Relaxed structures: Cu(111) on CdF2(110) (fluorite structure)

The metal film is strained to fit the substrate, and the learned potential PET-MAD placed it. DFT then relaxed the substrate's upper half and the film's two nearest planes, with the rest of the film rigid.

The interface (20 Cd, 60 Cu and 40 F atoms), relaxed in r2SCAN+rVV10:
120
Lattice="3.7932 5.3644 0 -11.3797 5.3644 0 0 0 27.1487" pbc="T T F"
F -1.898 1.272 5.5
F -5.69 4.088 5.5
F -1.897 4.088 5.5
F 1.896 4.088 5.5
F -9.484 6.636 5.5
F -5.691 6.636 5.5
F -1.898 6.636 5.5
F -5.69 9.453 5.5
Cd -7.587 5.362 5.67
Cd -3.794 5.362 5.67
Cd -0.001 5.362 5.67
Cd 3.793 5.362 5.67
Cd -1.897 2.681 7.365
Cd 1.896 2.681 7.365
Cd -5.69 8.045 7.365
Cd -1.897 8.045 7.365
F -0.001 1.361 7.457
F -7.587 4 7.457
F -3.793 4 7.457
F 0 4 7.457
F -7.587 6.725 7.457
F -3.794 6.725 7.457
F -0.001 6.725 7.457
F -7.587 9.365 7.457
Cd 0 0 9.329
F -1.897 1.341 9.329
F -5.69 4.023 9.329
F -1.897 4.023 9.329
F 1.897 4.023 9.329
Cd -7.586 5.364 9.329
Cd -3.793 5.364 9.329
Cd 0 5.364 9.329
F -9.483 6.705 9.329
F -5.69 6.705 9.329
F -1.897 6.705 9.329
F -5.69 9.388 9.329
F 0 1.333 11.223
Cd 1.891 2.678 11.241
F -7.594 4.018 11.223
F -3.794 4.016 11.216
F 0 4.025 11.216
F -7.589 6.704 11.219
F -3.784 6.705 11.223
F 0.012 6.703 11.234
F -7.585 9.384 11.222
Cd -5.685 2.68 11.252
Cd -1.887 2.684 11.258
Cd -5.693 8.038 11.251
Cd -3.782 5.356 13.049
F -1.887 4.045 13.146
Cd -7.603 5.354 13.053
Cd 0.028 5.363 13.066
F -5.689 6.676 13.145
Cd -7.6 10.708 13.065
F -1.857 1.385 13.181
F -5.694 4.006 13.155
F 1.878 3.985 13.151
F -9.489 6.662 13.158
F -1.881 6.733 13.174
F -5.707 9.317 13.181
Cu -1.578 6.865 15.343
Cu -6.114 9.053 15.341
Cu -1.078 1.848 15.363
Cu 0.958 3.336 15.399
Cu -5.619 4.022 15.354
Cu -1.321 4.357 15.406
Cu -10.162 6.191 15.439
Cu -5.865 6.533 15.362
Cu -3.363 2.959 15.484
Cu 2.994 4.729 15.544
Cu -8.143 7.591 15.463
Cu -3.856 7.957 15.498
Cu -7.881 5.101 15.613
Cu -3.605 5.456 15.62
Cu 0.689 5.819 15.575
Cu 0.365 1.969 17.46
Cu -1.897 3.029 17.475
Cu 2.389 3.391 17.511
Cu -4.185 4.1 17.533
Cu 0.119 4.448 17.512
Cu -6.414 5.185 17.514
Cu -2.126 5.541 17.52
Cu 2.15 5.909 17.539
Cu -8.739 6.279 17.542
Cu -4.443 6.638 17.538
Cu -0.149 6.985 17.518
Cu -6.693 7.693 17.456
Cu -2.391 8.043 17.462
Cu -4.691 9.115 17.528
Cu -6.932 10.184 17.502
Cu -0.206 0.614 19.568
Cu -2.482 1.687 19.568
Cu -4.758 2.76 19.568
Cu -0.459 3.118 19.568
Cu -7.034 3.833 19.568
Cu -2.735 4.191 19.568
Cu 1.564 4.548 19.568
Cu -9.309 4.906 19.568
Cu -5.01 5.264 19.568
Cu -0.711 5.621 19.568
Cu -7.286 6.336 19.568
Cu -2.987 6.694 19.568
Cu -9.562 7.409 19.568
Cu -5.263 7.767 19.568
Cu -7.539 8.84 19.568
Cu -1.049 1.806 21.624
Cu -3.325 2.879 21.624
Cu 0.974 3.237 21.624
Cu -5.601 3.952 21.624
Cu -1.302 4.31 21.624
Cu 2.997 4.667 21.624
Cu -7.876 5.025 21.624
Cu -3.577 5.383 21.624
Cu 0.721 5.74 21.624
Cu -10.152 6.098 21.624
Cu -5.853 6.456 21.624
Cu -1.554 6.813 21.624
Cu -8.129 7.528 21.624
Cu -3.83 7.886 21.624
Cu -6.106 8.959 21.624

The substrate's slab alone (20 Cd and 40 F atoms), relaxed in r2SCAN+rVV10:
60
Lattice="3.7932 5.3644 0 -11.3797 5.3644 0 0 0 27.1487" pbc="T T F"
F -1.898 1.272 5.5
F -5.69 4.088 5.5
F -1.897 4.088 5.5
F 1.896 4.088 5.5
F -9.484 6.636 5.5
F -5.691 6.636 5.5
F -1.898 6.636 5.5
F -5.69 9.453 5.5
Cd -7.587 5.362 5.671
Cd -3.794 5.362 5.671
Cd -0.001 5.362 5.671
Cd 3.793 5.362 5.671
Cd -1.897 2.681 7.365
Cd 1.896 2.681 7.365
Cd -5.69 8.045 7.365
Cd -1.897 8.045 7.365
F -0.001 1.361 7.457
F -7.587 4 7.457
F -3.793 4 7.457
F 0 4 7.457
F -7.587 6.725 7.457
F -3.794 6.725 7.457
F -0.001 6.725 7.457
F -7.587 9.365 7.457
Cd 0 0 9.329
F -1.897 1.341 9.329
F -5.69 4.023 9.329
F -1.897 4.023 9.329
F 1.897 4.023 9.329
Cd -7.586 5.364 9.329
Cd -3.793 5.364 9.329
Cd 0 5.364 9.329
F -9.483 6.705 9.329
F -5.69 6.705 9.329
F -1.897 6.705 9.329
F -5.69 9.388 9.329
F 0 1.361 11.2
F -7.587 4.001 11.2
F -3.794 4.001 11.2
F -0.001 4.001 11.2
F -7.587 6.726 11.2
F -3.793 6.726 11.2
F 0 6.726 11.2
F -7.587 9.365 11.2
Cd -1.897 2.681 11.293
Cd 1.896 2.681 11.293
Cd -5.69 8.046 11.293
Cd -1.897 8.046 11.293
Cd -7.587 5.363 12.985
Cd -3.794 5.363 12.985
Cd -0.001 5.363 12.985
Cd 3.793 5.363 12.985
F -1.897 1.273 13.156
F -5.691 4.09 13.156
F -1.898 4.09 13.156
F 1.896 4.09 13.156
F -9.483 6.637 13.156
F -5.69 6.637 13.156
F -1.897 6.637 13.156
F -5.691 9.454 13.156

The strained film alone (60 Cu atoms), relaxed in r2SCAN+rVV10:
60
Lattice="3.7932 5.3644 0 -11.3797 5.3644 0 0 0 27.1487" pbc="T T F"
Cu -0.613 1.117 15.264
Cu -2.889 2.19 15.264
Cu 1.41 2.548 15.264
Cu -5.165 3.263 15.264
Cu -0.866 3.621 15.264
Cu -7.441 4.336 15.264
Cu -3.142 4.694 15.264
Cu 1.157 5.051 15.264
Cu -9.717 5.409 15.264
Cu -5.418 5.767 15.264
Cu -1.119 6.124 15.264
Cu -7.694 6.839 15.264
Cu -3.395 7.197 15.264
Cu -5.671 8.27 15.264
Cu -7.947 9.343 15.264
Cu 0.823 1.232 17.317
Cu -1.453 2.305 17.317
Cu -3.729 3.377 17.317
Cu 0.57 3.735 17.317
Cu -6.004 4.45 17.317
Cu -1.705 4.808 17.317
Cu 2.593 5.166 17.317
Cu -8.28 5.523 17.317
Cu -3.981 5.881 17.317
Cu 0.318 6.239 17.317
Cu -6.257 6.954 17.317
Cu -1.958 7.311 17.317
Cu -8.533 8.027 17.317
Cu -4.234 8.384 17.317
Cu -6.51 9.457 17.317
Cu -2.039 0.99 19.374
Cu -4.315 2.063 19.374
Cu -0.016 2.42 19.374
Cu -6.591 3.135 19.374
Cu -2.292 3.493 19.374
Cu 2.007 3.851 19.374
Cu -8.867 4.208 19.374
Cu -4.568 4.566 19.374
Cu -0.269 4.924 19.374
Cu -11.143 5.281 19.374
Cu -6.844 5.639 19.374
Cu -2.545 5.996 19.374
Cu -9.12 6.712 19.374
Cu -4.821 7.069 19.374
Cu -7.097 8.142 19.374
Cu -0.606 1.109 21.43
Cu -2.882 2.182 21.43
Cu 1.417 2.539 21.43
Cu -5.158 3.255 21.43
Cu -0.859 3.612 21.43
Cu -7.434 4.327 21.43
Cu -3.135 4.685 21.43
Cu 1.164 5.043 21.43
Cu -9.71 5.4 21.43
Cu -5.411 5.758 21.43
Cu -1.112 6.116 21.43
Cu -7.687 6.831 21.43
Cu -3.388 7.188 21.43
Cu -5.664 8.261 21.43
Cu -7.94 9.334 21.43
